Relaxed structures from a DFT study of Sb on Al's site at the prismatic stacking fault on (11-20) in AlN (P63mc)

They can include metastable forms and reference structures, such as a clean host or a free molecule. Learned potentials proposed many of the starting structures, and made any amorphous part.

A guest at one site (Al119N120Sb), relaxed in r2SCAN:
240
Lattice="9.9579 0 0 0 10.7633 0 -2.4895 0 23.4933" pbc="T T T"
Al 0.003 0.884 0.706
N 3.083 0.885 0.707
Al 4.982 0.886 0.707
N 8.061 0.885 0.707
N 0.591 4.471 0.723
Al 2.491 4.474 0.717
N 5.571 4.475 0.713
Al 7.471 4.474 0.712
Al 0.002 6.264 0.716
N 3.081 6.266 0.715
Al 4.981 6.268 0.713
N 8.06 6.267 0.712
N 0.593 9.853 0.712
Al 2.493 9.855 0.712
N 5.572 9.857 0.712
Al 7.471 9.856 0.71
N 0.592 1.776 2.257
Al 2.49 1.778 2.259
N 5.57 1.782 2.259
Al 7.469 1.78 2.259
Al 0 3.567 2.275
N 3.075 3.573 2.27
Al 4.976 3.574 2.261
N 8.059 3.573 2.262
N 0.589 7.152 2.274
Al 2.49 7.158 2.27
N 5.568 7.162 2.267
Al 7.467 7.162 2.263
Al 0.001 8.947 2.258
N 3.081 8.951 2.261
Al 4.98 8.955 2.262
N 8.06 8.954 2.259
Al 0.002 0.868 3.799
N 3.081 0.877 3.805
Al 4.981 0.881 3.808
N 8.061 0.88 3.809
N 0.58 4.452 3.847
Al 2.478 4.466 3.827
N 5.562 4.468 3.812
Al 7.463 4.468 3.809
Al -0.007 6.243 3.823
N 3.075 6.256 3.822
Al 4.974 6.261 3.817
N 8.051 6.261 3.814
N 0.592 9.834 3.81
Al 2.493 9.844 3.814
N 5.57 9.852 3.814
Al 7.469 9.851 3.81
N 0.589 1.759 5.347
Al 0.001 8.907 5.35
Al 2.49 1.77 5.358
N 5.579 1.786 5.354
Al 7.473 1.786 5.358
Al -0.011 3.546 5.409
N 3.052 3.571 5.385
Al 4.952 3.571 5.358
N 8.051 3.58 5.367
N 0.584 7.109 5.384
Al 2.482 7.148 5.378
N 5.563 7.157 5.37
Al 7.464 7.164 5.364
N 3.082 8.94 5.363
Al 4.981 8.949 5.364
N 8.061 8.951 5.359
Al 0.014 0.8 6.851
N 3.137 0.866 6.868
Al 5.001 0.858 6.887
N 8.067 0.895 6.915
N 5.515 4.484 6.891
Al 7.401 4.514 6.866
N 3.054 6.265 6.945
Al 4.953 6.268 6.921
N 8.056 6.275 6.917
N 0.596 9.791 6.877
N 5.589 9.837 6.914
Al 2.493 9.859 6.905
Al 7.481 9.855 6.912
N 0.555 4.396 7.033
Al 2.482 4.457 6.964
Al -0.006 6.233 6.962
N 0.791 1.487 8.364
N 7.784 3.625 8.435
Al 2.618 1.745 8.452
N 5.535 1.752 8.465
Al 7.403 1.77 8.467
N 3.114 3.573 8.503
Al 5.018 3.567 8.476
N 0.606 7.192 8.468
Al 2.496 7.212 8.492
N 5.592 7.165 8.461
Al 7.48 7.194 8.466
Al 4.988 8.945 8.477
Al 0.013 8.96 8.468
N 3.097 8.988 8.466
N 8.079 8.969 8.465
Sb -0.076 3.357 8.901
Al 0.012 0.889 10.003
N 3.13 0.936 10.02
Al 5.007 0.864 10.015
N 8.046 0.907 9.968
N 5.525 4.458 10.027
Al 7.404 4.53 10.029
Al 2.674 4.57 10.02
Al 5.022 6.342 10.03
N 3.154 6.435 10.037
N 8.086 6.363 10.007
N 0.607 9.764 10.024
N 5.588 9.769 10.017
Al 7.484 9.834 10.006
Al 2.504 9.859 10.011
N 0.826 4.716 10.082
Al 0.036 6.427 10.053
N 0.623 0.94 11.815
Al 2.516 0.888 11.812
Al 7.496 0.886 11.795
N 5.602 0.953 11.811
N 3.128 4.487 11.849
Al 5.006 4.54 11.848
N 8.099 4.462 11.807
Al 0.048 4.577 11.839
Al 2.501 6.331 11.828
Al 7.516 6.316 11.832
N 5.627 6.377 11.83
N 3.103 9.797 11.822
N 8.087 9.796 11.814
Al 0.027 9.862 11.822
Al 4.997 9.862 11.821
N 0.601 6.446 11.865
Al 0.022 1.833 13.314
N 3.106 1.804 13.33
Al 5.002 1.828 13.323
N 8.086 1.797 13.32
N 0.619 3.625 13.333
Al 2.514 3.589 13.335
N 5.606 3.611 13.342
Al 7.498 3.582 13.325
Al 7.483 8.97 13.348
Al 0.009 7.248 13.394
N 3.111 7.19 13.363
Al 5.001 7.217 13.352
N 8.082 7.193 13.371
N 0.616 9.012 13.373
Al 2.505 8.967 13.353
N 5.594 8.995 13.355
N 0.606 0.936 14.887
Al 2.505 0.909 14.889
N 5.586 0.924 14.886
Al 7.485 0.908 14.885
Al 0.019 4.509 14.899
N 3.098 4.488 14.898
Al 4.997 4.503 14.899
N 8.078 4.488 14.89
N 0.609 6.3 14.914
Al 2.509 6.282 14.904
N 5.585 6.295 14.901
Al 7.481 6.279 14.907
Al 0.014 9.909 14.908
N 3.097 9.882 14.902
Al 4.994 9.896 14.901
N 8.074 9.881 14.9
Al 0.015 1.812 16.444
N 3.095 1.804 16.444
Al 4.995 1.808 16.443
N 8.073 1.804 16.44
N 0.606 3.604 16.447
Al 2.505 3.596 16.448
N 5.586 3.6 16.446
Al 7.485 3.596 16.444
Al 2.504 8.981 16.449
N 5.583 8.983 16.446
Al 7.483 8.98 16.448
Al 0.015 7.192 16.46
N 3.094 7.187 16.453
Al 4.993 7.189 16.451
N 8.073 7.185 16.453
N 0.603 8.988 16.45
N 0.602 0.907 17.995
Al 2.502 0.904 17.995
N 5.581 0.905 17.994
Al 7.481 0.904 17.993
N -1.887 4.491 18
Al 0.013 4.494 18.001
N 3.092 4.492 18.002
Al 4.992 4.493 17.999
N 0.603 6.287 18.006
Al 2.502 6.285 18.002
N 5.581 6.286 18.001
Al 7.48 6.285 18.002
N -1.887 9.874 18.002
Al 0.012 9.877 18.003
N 3.092 9.875 18.003
Al 4.991 9.875 17.999
N -1.89 1.797 19.549
Al 0.01 1.798 19.549
N 3.089 1.797 19.55
Al 4.989 1.797 19.548
N 5.579 3.59 19.549
N 5.579 8.972 19.549
N 0.6 3.591 19.551
Al 2.499 3.59 19.55
Al 7.479 3.59 19.55
N -1.89 7.179 19.556
Al 0.01 7.18 19.557
N 3.09 7.179 19.555
Al 4.989 7.179 19.553
N 0.6 8.973 19.552
Al 2.499 8.972 19.551
Al 7.478 8.972 19.55
N 0.597 0.895 21.099
Al 2.497 0.895 21.099
N 5.576 0.895 21.098
Al 7.476 0.895 21.098
N -1.892 4.483 21.107
Al 0.007 4.483 21.105
N 3.087 4.484 21.104
Al 4.987 4.483 21.102
N 0.597 6.276 21.105
Al 2.497 6.277 21.104
N 5.576 6.276 21.103
Al 7.476 6.276 21.104
N -1.892 9.865 21.104
Al 0.007 9.865 21.103
N 3.087 9.866 21.104
Al 4.986 9.865 21.102
N -1.894 1.788 22.652
Al 0.005 1.788 22.652
N 3.085 1.789 22.652
Al 4.984 1.788 22.651
N 0.594 3.581 22.656
Al 2.494 3.582 22.653
N 5.574 3.581 22.653
Al 7.474 3.58 22.657
N -1.895 7.168 22.66
Al 0.005 7.169 22.658
N 3.084 7.17 22.657
Al 4.984 7.169 22.655
N 0.595 8.962 22.653
Al 2.494 8.963 22.653
N 5.574 8.962 22.651
Al 7.473 8.961 22.652

A guest at one site (Al119N120Sb), relaxed in r2SCAN:
240
Lattice="9.9579 0 0 0 10.7633 0 -2.4895 0 23.4933" pbc="T T T"
Al 0.002 0.892 0.666
N 3.088 0.894 0.698
Al 4.985 0.894 0.7
N 8.062 0.89 0.696
N 0.598 4.488 0.698
Al 2.496 4.484 0.707
N 5.575 4.483 0.709
Al 7.475 4.483 0.706
Al 0.006 6.277 0.704
N 3.086 6.276 0.711
Al 4.985 6.276 0.71
N 8.064 6.276 0.71
N 0.595 9.864 0.698
Al 2.496 9.866 0.704
N 5.574 9.864 0.71
Al 7.472 9.862 0.705
N 0.593 1.795 2.189
Al 2.491 1.792 2.245
N 5.578 1.793 2.249
Al 7.473 1.794 2.243
Al 0.009 3.589 2.245
Al 0.001 8.965 2.245
N 3.083 3.587 2.263
Al 4.984 3.585 2.261
N 8.067 3.585 2.258
N 0.595 7.18 2.254
Al 2.495 7.176 2.259
N 5.573 7.174 2.262
Al 7.471 7.173 2.261
N 3.082 8.968 2.258
Al 4.982 8.966 2.259
N 8.061 8.967 2.26
Al 0 0.891 3.715
N 3.101 0.88 3.782
Al 4.978 0.884 3.788
N 8.054 0.895 3.803
N 0.594 4.512 3.788
Al 2.492 4.496 3.811
N 5.58 4.487 3.81
Al 7.478 4.483 3.81
Al 0.003 6.288 3.804
N 3.085 6.288 3.815
Al 4.984 6.277 3.814
N 8.062 6.277 3.815
N 0.582 9.861 3.801
Al 2.486 9.866 3.806
N 5.573 9.856 3.817
Al 7.468 9.859 3.814
N 0.705 1.871 5.106
Al 2.57 1.819 5.325
N 5.504 1.805 5.343
Al 7.387 1.801 5.324
Al 0.017 3.614 5.335
Al -0.009 8.95 5.347
N 3.096 3.625 5.372
Al 4.981 3.611 5.369
N 8.067 3.57 5.367
N 0.589 7.166 5.371
Al 2.49 7.177 5.373
N 5.571 7.165 5.373
Al 7.471 7.162 5.372
N 3.066 8.976 5.364
Al 4.959 8.952 5.36
N 8.051 8.961 5.373
N 3.054 0.942 6.95
Al 4.996 0.892 6.932
N 7.749 0.859 6.894
N 0.602 4.46 6.933
Al 2.505 4.498 6.936
N 5.597 4.478 6.927
Al 7.494 4.48 6.93
Al 0.012 6.265 6.934
N 3.084 6.297 6.932
Al 4.986 6.268 6.93
N 8.07 6.278 6.932
N 0.617 9.811 6.914
N 5.494 9.822 6.931
Al 7.379 9.816 6.917
Al 2.536 9.885 6.932
Sb -0.018 1.064 6.972
N 5.545 1.797 8.51
Al 7.421 1.818 8.516
Al 5.008 3.597 8.501
N 8.086 3.583 8.495
N 3.14 3.652 8.496
N 0.604 7.184 8.479
Al 2.496 7.202 8.496
N 5.586 7.161 8.482
Al 7.477 7.193 8.49
Al 4.968 8.934 8.509
Al 0.002 8.95 8.508
N 3.083 8.983 8.494
N 8.069 8.981 8.467
Al 2.599 1.86 8.605
Al 0.034 3.606 8.561
N 0.818 1.985 8.955
Al 5.032 0.872 10.042
N 8.083 0.951 10.014
N 5.614 4.438 10.021
N 0.609 4.549 10.021
Al 2.498 4.518 10.015
Al 7.506 4.503 10.02
Al 0.017 6.341 10.039
Al 5.004 6.285 10.022
N 3.11 6.37 10.025
N 8.077 6.369 10.024
N 0.607 9.805 10.03
N 5.609 9.78 10.022
Al 2.512 9.866 10.031
Al 7.5 9.855 10.017
Al 0.033 0.918 10.147
N 3.176 0.915 10.067
Al 2.527 0.867 11.848
N 5.614 0.934 11.84
Al 7.499 0.874 11.834
N 3.102 4.433 11.817
N 8.093 4.436 11.822
Al 0.031 4.527 11.823
Al 5.001 4.493 11.819
Al 2.513 6.294 11.829
N 5.593 6.347 11.827
Al 7.486 6.285 11.829
N 0.618 6.386 11.845
N 3.106 9.769 11.836
Al 5.001 9.847 11.828
N 8.093 9.786 11.823
N 0.631 0.891 11.914
Al 0.032 9.831 11.851
Al 5.003 1.811 13.344
N 0.615 3.598 13.339
Al 2.508 3.565 13.334
N 5.596 3.594 13.34
Al 7.49 3.567 13.335
Al 7.484 8.944 13.349
Al 0.02 1.811 13.371
N 3.113 1.784 13.356
N 8.086 1.785 13.35
Al 0.011 7.198 13.373
N 3.108 7.16 13.365
Al 4.995 7.193 13.352
N 8.078 7.165 13.36
Al 2.505 8.935 13.362
N 0.616 8.964 13.384
N 5.595 8.971 13.358
N 0.609 0.905 14.923
Al 2.506 0.886 14.907
N 5.587 0.902 14.901
Al 7.483 0.887 14.901
Al 0.015 4.489 14.9
N 3.095 4.47 14.895
Al 4.993 4.488 14.896
N 8.075 4.473 14.895
N 0.606 6.276 14.912
Al 2.504 6.26 14.906
N 5.585 6.278 14.902
Al 7.481 6.263 14.904
Al 0.015 9.879 14.914
N 3.097 9.858 14.906
Al 4.994 9.875 14.903
N 8.075 9.86 14.9
Al 4.994 1.794 16.449
N 8.073 1.791 16.448
N 0.605 3.587 16.45
Al 2.505 3.581 16.448
N 5.584 3.587 16.446
Al 7.483 3.582 16.446
N 8.073 7.171 16.45
N 5.584 8.967 16.449
Al 7.483 8.964 16.449
Al 0.014 1.796 16.461
N 3.097 1.79 16.453
Al 0.014 7.174 16.456
N 3.094 7.17 16.452
Al 4.993 7.174 16.45
N 0.605 8.967 16.457
Al 2.504 8.963 16.454
N 0.604 0.893 18.007
Al 2.503 0.892 18.001
N 5.582 0.893 17.999
Al 7.48 0.892 17.995
N -1.886 4.483 17.997
Al 0.013 4.484 17.999
N 3.093 4.482 17.999
Al 4.991 4.483 17.997
N 0.603 6.275 18.006
Al 2.502 6.274 18.002
N 5.582 6.275 18.001
Al 7.481 6.274 17.999
N -1.887 9.864 18
Al 0.013 9.865 18.004
N 3.093 9.863 18.004
Al 4.992 9.864 17.999
N -1.888 1.793 19.542
N 3.091 1.793 19.55
Al 4.989 1.792 19.546
Al 2.501 3.584 19.549
N 5.58 3.584 19.548
Al 7.479 3.585 19.545
N -1.888 7.174 19.549
Al 4.99 7.173 19.55
N 5.58 8.965 19.55
Al 7.479 8.965 19.547
Al 0.011 1.793 19.55
N 0.601 3.585 19.55
Al 0.011 7.173 19.552
N 3.091 7.173 19.552
N 0.602 8.965 19.553
Al 2.5 8.965 19.551
N 0.601 0.892 21.098
Al 2.499 0.893 21.097
N 5.578 0.892 21.095
Al 7.477 0.893 21.085
N -1.89 4.485 21.095
Al 0.009 4.483 21.099
N 3.089 4.483 21.1
Al 4.988 4.483 21.098
N 0.6 6.275 21.103
Al 2.499 6.275 21.101
N 5.578 6.275 21.101
Al 7.478 6.275 21.098
N -1.89 9.864 21.096
Al 0.009 9.864 21.099
N 3.089 9.864 21.102
Al 4.988 9.863 21.098
N -1.89 1.795 22.625
Al 0.008 1.793 22.643
N 3.087 1.793 22.646
Al 4.984 1.792 22.642
Al 2.497 3.586 22.65
N 5.577 3.584 22.649
Al 7.477 3.586 22.642
N -1.891 7.174 22.648
N 5.576 8.964 22.65
Al 7.475 8.964 22.643
N 0.598 3.585 22.651
Al 0.008 7.173 22.651
N 3.087 7.173 22.653
Al 4.986 7.172 22.65
N 0.598 8.965 22.65
Al 2.496 8.965 22.65

A guest at one site (Al119N120Sb), relaxed in r2SCAN:
240
Lattice="9.9579 0 0 0 10.7633 0 -2.4895 0 23.4933" pbc="T T T"
Al 0.01 0.895 0.696
N 3.09 0.895 0.697
Al 4.99 0.896 0.693
N 8.071 0.894 0.71
N 0.602 4.487 0.705
Al 2.503 4.483 0.708
N 5.579 4.485 0.706
Al 7.477 4.486 0.71
Al 0.011 6.279 0.708
N 3.091 6.276 0.707
Al 4.99 6.278 0.708
N 8.07 6.279 0.713
N 0.601 9.866 0.709
Al 2.502 9.866 0.704
N 5.58 9.866 0.705
Al 7.479 9.866 0.714
N 0.597 1.796 2.24
Al 2.496 1.792 2.248
N 5.588 1.791 2.232
Al 7.483 1.794 2.261
Al 0.009 3.589 2.251
N 3.091 3.584 2.261
Al 4.994 3.583 2.259
N 8.07 3.588 2.262
N 0.601 7.179 2.26
Al 2.502 7.176 2.258
N 5.581 7.18 2.256
Al 7.479 7.178 2.266
Al 0.008 8.97 2.26
N 3.091 8.967 2.252
Al 4.993 8.971 2.258
N 8.07 8.974 2.272
Al 0.024 0.902 3.785
N 3.088 0.874 3.773
Al 4.966 0.887 3.764
N 8.075 0.912 3.84
N 0.597 4.49 3.799
Al 2.496 4.491 3.808
N 5.589 4.5 3.798
Al 7.483 4.486 3.816
Al 0.01 6.277 3.806
N 3.09 6.28 3.807
Al 4.991 6.278 3.803
N 8.073 6.281 3.819
N 0.591 9.864 3.823
Al 2.495 9.859 3.804
N 5.59 9.863 3.814
Al 7.488 9.873 3.833
N 0.759 1.85 5.267
Al 7.328 1.818 5.339
N 5.442 1.856 5.259
N 3.091 8.948 5.331
Al 4.969 8.928 5.341
Al 2.662 1.802 5.36
Al 0.025 3.605 5.351
N 3.087 3.64 5.373
Al 4.966 3.636 5.353
N 8.075 3.567 5.374
N 0.598 7.145 5.37
N 5.588 7.149 5.361
Al 2.5 7.168 5.367
Al 7.483 7.171 5.377
Al 0.027 8.931 5.365
N 8.077 8.98 5.4
Sb -0.044 0.871 6.922
N 3.171 0.907 6.932
Al 5.216 0.894 6.932
N 7.241 0.911 6.936
N 0.591 4.464 6.931
Al 2.494 4.507 6.929
N 5.586 4.476 6.93
Al 7.482 4.477 6.929
Al 0.005 6.258 6.93
N 3.091 6.298 6.933
Al 4.995 6.273 6.929
N 8.069 6.276 6.933
N 0.768 9.72 6.931
N 5.446 9.73 6.933
Al 7.33 9.836 6.929
Al 2.667 9.859 6.929
Al 2.647 1.821 8.499
Al 7.331 1.835 8.535
Al 0.018 3.585 8.511
N 3.094 3.643 8.488
Al 4.967 3.618 8.512
N 8.079 3.574 8.489
N 0.606 7.14 8.491
N 5.595 7.146 8.498
Al 2.499 7.189 8.499
Al 7.483 7.193 8.49
Al 0.026 8.914 8.502
Al 4.969 8.911 8.526
N 3.098 8.956 8.53
N 8.085 8.987 8.459
N 0.753 1.843 8.59
N 5.456 1.852 8.608
Al 0.032 0.903 10.047
N 8.089 0.969 9.996
N 0.604 4.431 10.03
Al 2.499 4.496 10.023
N 5.601 4.451 10.025
Al 7.491 4.494 10.014
Al 0.017 6.276 10.028
N 3.099 6.343 10.026
Al 4.997 6.281 10.028
N 8.084 6.349 10.018
N 0.599 9.804 10.013
N 5.599 9.799 10.02
Al 2.499 9.862 10.028
Al 7.494 9.875 9.998
N 3.088 0.939 10.052
Al 4.962 0.887 10.065
N 0.608 0.944 11.84
Al 2.503 0.876 11.84
N 5.594 0.94 11.843
Al 7.487 0.889 11.816
N 3.101 4.42 11.823
N 8.078 4.425 11.82
Al 0.015 4.492 11.83
Al 4.998 4.492 11.823
N 0.613 6.344 11.828
Al 2.509 6.276 11.827
N 5.588 6.349 11.831
Al 7.482 6.278 11.822
N 3.101 9.786 11.831
N 8.079 9.801 11.81
Al 0.012 9.859 11.824
Al 5.002 9.85 11.828
Al 0.008 1.813 13.349
Al 4.99 1.81 13.348
N 8.075 1.783 13.343
N 0.608 3.592 13.348
Al 2.501 3.562 13.341
N 5.586 3.593 13.346
Al 7.478 3.564 13.338
Al 0.01 7.194 13.346
N 8.077 7.166 13.347
Al 2.499 8.939 13.349
Al 7.48 8.947 13.337
N 3.097 1.781 13.353
N 3.098 7.162 13.356
Al 4.989 7.195 13.351
N 0.606 8.973 13.35
N 5.59 8.972 13.356
N 0.6 0.901 14.899
Al 2.498 0.884 14.903
N 5.579 0.902 14.902
Al 7.476 0.885 14.896
Al 0.008 4.491 14.899
N 3.09 4.473 14.896
Al 4.988 4.491 14.899
N 8.068 4.474 14.893
N 0.6 6.281 14.898
Al 2.498 6.263 14.902
N 5.58 6.281 14.9
Al 7.477 6.266 14.898
Al 0.008 9.874 14.899
N 3.089 9.856 14.899
Al 4.988 9.874 14.902
N 8.069 9.858 14.893
Al 0.01 1.794 16.448
N 3.09 1.789 16.448
N 8.069 1.79 16.444
N 0.6 3.587 16.446
Al 2.5 3.582 16.448
N 5.579 3.587 16.446
Al 7.479 3.583 16.445
Al 0.01 7.175 16.448
N 3.09 7.17 16.448
Al 4.99 7.175 16.45
N 8.069 7.171 16.445
N 0.6 8.968 16.446
Al 2.5 8.963 16.449
N 5.58 8.968 16.448
Al 7.479 8.965 16.445
Al 4.989 1.794 16.45
N 0.6 0.894 17.997
Al 2.5 0.893 17.998
N 5.58 0.895 18
Al 7.479 0.894 17.996
N -1.889 4.483 17.996
Al 0.01 4.484 17.997
N 3.09 4.482 17.998
Al 4.989 4.484 17.998
N 0.6 6.276 17.999
Al 2.5 6.275 17.999
N 5.58 6.276 18
Al 7.479 6.276 17.998
N -1.889 9.864 17.997
Al 0.01 9.865 17.997
N 3.09 9.864 17.999
Al 4.99 9.865 18
N -1.889 1.793 19.545
Al 0.01 1.793 19.546
N 3.091 1.793 19.546
Al 4.99 1.793 19.549
N 0.601 3.585 19.548
Al 2.5 3.585 19.548
N 5.58 3.586 19.549
Al 7.479 3.586 19.547
N -1.889 7.174 19.548
Al 0.01 7.174 19.549
N 3.09 7.174 19.549
N 0.601 8.966 19.547
Al 2.5 8.966 19.549
Al 7.479 8.967 19.548
Al 4.99 7.174 19.551
N 5.58 8.967 19.551
N 0.601 0.894 21.095
Al 2.5 0.894 21.094
N 5.58 0.894 21.1
Al 7.479 0.895 21.095
N -1.889 4.485 21.097
Al 0.011 4.484 21.098
N 3.091 4.484 21.098
Al 4.99 4.484 21.1
N 0.601 6.276 21.099
Al 2.5 6.276 21.1
N 5.58 6.277 21.102
Al 7.479 6.277 21.099
N -1.889 9.866 21.099
Al 0.011 9.865 21.098
N 3.091 9.865 21.099
Al 4.99 9.865 21.102
N -1.889 1.795 22.643
Al 0.011 1.794 22.644
N 3.092 1.795 22.64
N 0.601 3.586 22.649
Al 2.501 3.587 22.649
Al 7.479 3.588 22.648
Al 0.011 7.174 22.65
N 3.091 7.175 22.65
N 0.601 8.967 22.647
Al 2.5 8.967 22.649
Al 4.99 1.793 22.651
N 5.58 3.587 22.652
N -1.888 7.176 22.65
Al 4.99 7.175 22.653
N 5.58 8.968 22.655
Al 7.479 8.968 22.651

A guest at one site (Al119N120Sb), relaxed in r2SCAN:
240
Lattice="9.9579 0 0 0 10.7633 0 -2.4895 0 23.4933" pbc="T T T"
Al 0.008 0.896 0.707
N 3.091 0.893 0.699
Al 4.993 0.896 0.705
N 8.07 0.899 0.718
N 0.597 4.486 0.687
Al 2.497 4.481 0.695
N 5.588 4.48 0.68
Al 7.483 4.483 0.709
Al 0.009 6.279 0.698
N 3.091 6.273 0.708
Al 4.994 6.273 0.707
N 8.07 6.277 0.709
N 0.601 9.869 0.707
Al 2.502 9.866 0.705
N 5.581 9.869 0.703
Al 7.479 9.868 0.713
Al 0.024 3.591 2.233
N 3.089 3.562 2.22
Al 4.967 3.576 2.211
N 0.597 7.181 2.246
N 5.589 7.188 2.246
N 0.59 1.791 2.27
Al 2.494 1.784 2.251
N 5.59 1.788 2.262
Al 7.488 1.797 2.28
N 8.076 3.6 2.287
Al 2.497 7.179 2.255
Al 7.484 7.173 2.263
Al 0.01 8.967 2.253
N 3.09 8.968 2.254
Al 4.991 8.967 2.25
N 8.073 8.969 2.266
N 0.762 4.541 3.71
N 5.443 4.545 3.707
Al 0.025 0.859 3.813
N 3.089 0.871 3.778
Al 4.968 0.853 3.788
N 8.076 0.903 3.846
Al 2.663 4.489 3.808
Al 7.33 4.502 3.787
Al 0.025 6.295 3.798
N 3.089 6.327 3.819
Al 4.967 6.324 3.801
N 8.076 6.252 3.819
N 0.597 9.836 3.817
N 5.587 9.837 3.807
Al 2.499 9.854 3.814
Al 7.483 9.858 3.823
N 0.762 1.655 5.38
N 5.445 1.655 5.38
Al 2.663 1.775 5.378
Al 7.332 1.751 5.379
Sb -0.039 3.577 5.373
N 3.17 3.587 5.379
Al 5.214 3.583 5.38
N 7.238 3.589 5.382
N 0.591 7.156 5.38
Al 2.496 7.187 5.378
N 5.588 7.168 5.38
Al 7.485 7.157 5.379
Al 0.007 8.952 5.378
N 3.09 8.98 5.38
Al 4.997 8.966 5.379
N 8.069 8.958 5.38
Al 0.023 0.848 6.942
N 8.076 0.908 6.911
Al 2.66 4.496 6.946
N 3.086 6.333 6.938
N 8.074 6.259 6.939
N 0.597 9.827 6.941
Al 2.497 9.861 6.941
Al 7.481 9.865 6.932
Al 4.965 0.841 6.966
N 3.088 0.877 6.979
N 0.756 4.529 7.041
Al 7.324 4.512 6.97
Al 0.022 6.285 6.957
Al 4.964 6.315 6.953
N 5.586 9.828 6.951
N 5.438 4.537 7.054
N 0.598 1.78 8.483
Al 2.494 1.803 8.506
N 5.596 1.777 8.49
Al 7.486 1.817 8.479
Al 0.021 3.565 8.525
N 3.094 3.57 8.534
Al 4.965 3.551 8.549
N 8.081 3.607 8.466
N 0.604 7.169 8.509
Al 2.496 7.198 8.506
N 5.595 7.176 8.51
Al 7.482 7.193 8.499
Al 0.009 8.944 8.508
Al 4.991 8.943 8.512
N 3.097 8.974 8.501
N 8.08 8.976 8.49
Al 0.015 0.893 10.018
Al 5 0.894 10.02
N 3.101 0.956 10.026
N 8.08 0.964 10.009
N 0.604 4.415 10.041
Al 2.499 4.48 10.031
Al 7.493 4.48 10.021
Al 0.015 6.273 10.029
N 3.102 6.33 10.017
Al 5.001 6.261 10.018
N 8.079 6.337 10.02
N 0.612 9.807 10.019
N 5.591 9.808 10.023
Al 2.509 9.87 10.021
Al 7.485 9.872 10.014
N 5.602 4.404 10.05
Al 2.507 0.893 11.824
Al 7.486 0.897 11.817
N 0.611 0.962 11.82
N 5.591 0.962 11.823
N 3.101 4.424 11.83
N 8.082 4.422 11.826
Al 0.016 4.491 11.837
Al 4.997 4.488 11.836
N 0.614 6.343 11.825
Al 2.511 6.275 11.824
N 5.588 6.343 11.824
Al 7.482 6.273 11.822
N 3.101 9.802 11.824
N 8.081 9.807 11.816
Al 0.018 9.872 11.822
Al 4.997 9.871 11.824
Al 0.011 1.816 13.34
N 3.098 1.785 13.348
Al 4.99 1.816 13.342
N 8.077 1.785 13.344
Al 2.501 3.565 13.345
Al 7.479 3.565 13.343
Al 0.011 7.2 13.341
N 3.099 7.168 13.348
Al 4.99 7.2 13.341
N 8.077 7.168 13.344
Al 2.5 8.947 13.342
Al 7.48 8.949 13.337
N 0.608 8.979 13.346
N 5.589 8.979 13.347
N 0.61 3.595 13.353
N 5.589 3.595 13.355
N 0.601 0.904 14.893
Al 2.499 0.886 14.897
N 5.58 0.904 14.895
Al 7.478 0.886 14.895
Al 0.009 4.495 14.9
N 3.091 4.478 14.897
Al 4.988 4.495 14.901
N 8.07 4.478 14.895
N 0.601 6.286 14.894
Al 2.499 6.269 14.897
N 5.58 6.287 14.895
Al 7.478 6.269 14.895
Al 0.009 9.877 14.896
N 3.091 9.859 14.895
Al 4.989 9.876 14.897
N 8.069 9.859 14.892
Al 0.011 1.796 16.444
N 3.091 1.791 16.444
Al 4.99 1.796 16.446
N 8.069 1.791 16.443
N 0.601 3.589 16.444
Al 2.501 3.584 16.445
N 5.58 3.589 16.446
Al 7.479 3.585 16.445
Al 0.011 7.179 16.445
N 3.091 7.174 16.444
Al 4.99 7.178 16.446
N 8.07 7.174 16.443
N 0.601 8.971 16.443
Al 2.501 8.966 16.445
N 5.58 8.971 16.444
Al 7.48 8.967 16.444
N 0.601 0.896 17.994
Al 2.501 0.894 17.995
N 5.58 0.896 17.997
Al 7.479 0.895 17.995
N -1.888 4.485 17.994
Al 0.011 4.486 17.994
N 3.091 4.484 17.994
Al 4.99 4.486 17.997
N 0.601 6.278 17.995
Al 2.501 6.277 17.995
N 5.58 6.279 17.997
Al 7.479 6.277 17.995
N -1.888 9.866 17.995
Al 0.011 9.867 17.995
N 3.091 9.865 17.996
Al 4.99 9.867 17.997
N -1.888 1.793 19.546
Al 0.011 1.793 19.545
N 3.091 1.793 19.546
Al 4.99 1.793 19.549
N 0.602 3.586 19.542
Al 2.501 3.586 19.542
N 5.581 3.586 19.547
Al 7.479 3.586 19.543
N -1.888 7.176 19.545
Al 0.011 7.176 19.546
N 3.091 7.176 19.545
Al 4.99 7.176 19.548
N 0.601 8.968 19.545
Al 2.501 8.968 19.546
N 5.58 8.969 19.548
Al 7.48 8.969 19.546
N 0.601 0.894 21.094
Al 2.501 0.894 21.096
N 5.58 0.895 21.101
Al 7.48 0.895 21.098
N -1.888 4.486 21.091
Al 0.011 4.484 21.091
N 3.092 4.485 21.088
Al 4.99 4.484 21.098
N 0.602 6.277 21.096
Al 2.501 6.277 21.096
N 5.58 6.278 21.1
Al 7.48 6.279 21.095
N -1.888 9.866 21.098
Al 0.012 9.865 21.097
N 3.091 9.865 21.097
Al 4.99 9.866 21.1
N -1.888 1.793 22.65
Al 0.013 1.793 22.645
N 3.091 1.793 22.646
N 0.601 3.585 22.637
Al 2.501 3.586 22.633
Al 7.478 3.585 22.636
N -1.887 7.177 22.645
Al 0.014 7.173 22.649
N 3.09 7.175 22.647
N 0.601 8.966 22.647
Al 2.501 8.968 22.648
Al 7.48 8.97 22.648
Al 4.99 1.792 22.654
N 5.582 3.584 22.65
Al 4.988 7.176 22.651
N 5.58 8.969 22.653
